Relaxed structures: R-3m Sb2Te3(0001) on P-3m1 Ge2Sb2Te5(0001)

1 cell of Sb2Te3(0001) on 1 of Ge2Sb2Te5(0001), with [11-20] along [11-20]; the film is strained by −0.9% and −0.9% in the plane and +0.9% along its normal. The learned potential PET-MAD placed the film on the substrate, for up to three pairs of terminations. DFT then relaxed up to 6 Å on each side of the interface, with the rest of the substrate held and the rest of the film rigid, and the same atoms of each slab alone.

The strained slab of R-3m Sb2Te3(0001) alone (6 Sb and 9 Te atoms), relaxed in r2SCAN+rVV10:
15
Lattice="4.2433 0 0 -2.1216 3.6748 0 0 0 43.2" pbc="T T F"
Te 2.108 1.239 7.43
Sb 4.232 0.017 9.141
Te -0.013 2.464 11.133
Sb 2.108 1.237 13.118
Te 4.229 0.012 14.835
Te -0.014 2.462 17.892
Sb 2.108 1.237 19.609
Te 4.229 0.012 21.601
Sb -0.014 2.462 23.594
Te 2.108 1.237 25.311
Te 4.229 0.012 28.368
Sb -0.014 2.462 30.085
Te 2.109 1.239 32.072
Sb 4.234 0.015 34.061
Te -0.009 2.462 35.77
